Relaxed crystal structures

ScInTe3 (R3m), relaxed in optB88-vdW:
{"group": "R3m", "cell": {"a": 4.318, "c": 31.159}, "sites": [["Sc", "3a", 0, 0, 0.7136], ["In", "3a", 0, 0, 0.5228], ["Te", "3a", 0, 0, -0.001], ["Te", "3a", 0, 0, 0.4335], ["Te", "3a", 0, 0, 0.2337]]}

BiScTe3 (R3m), relaxed in optB88-vdW:
{"group": "R3m", "cell": {"a": 4.277, "c": 30.995}, "sites": [["Bi", "3a", 0, 0, 0], ["Sc", "3a", 0, 0, 0.2028], ["Te", "3a", 0, 0, 0.3903], ["Te", "3a", 0, 0, 0.5933], ["Te", "3a", 0, 0, 0.8209]]}

CsAgTe3 (C2/c), relaxed in r2SCAN+rVV10:
{"group": "C2/c", "cell": {"a": 7.263, "b": 12.626, "c": 8.424, "beta": 104.04}, "sites": [["Cs", "4e", 0, 0.1777, 0.25], ["Ag", "4e", 0, 0.4666, 0.25], ["Te", "4e", 0, 0.7961, 0.25], ["Te", "8f", 0.2309, 0.4304, 0.0505]]}
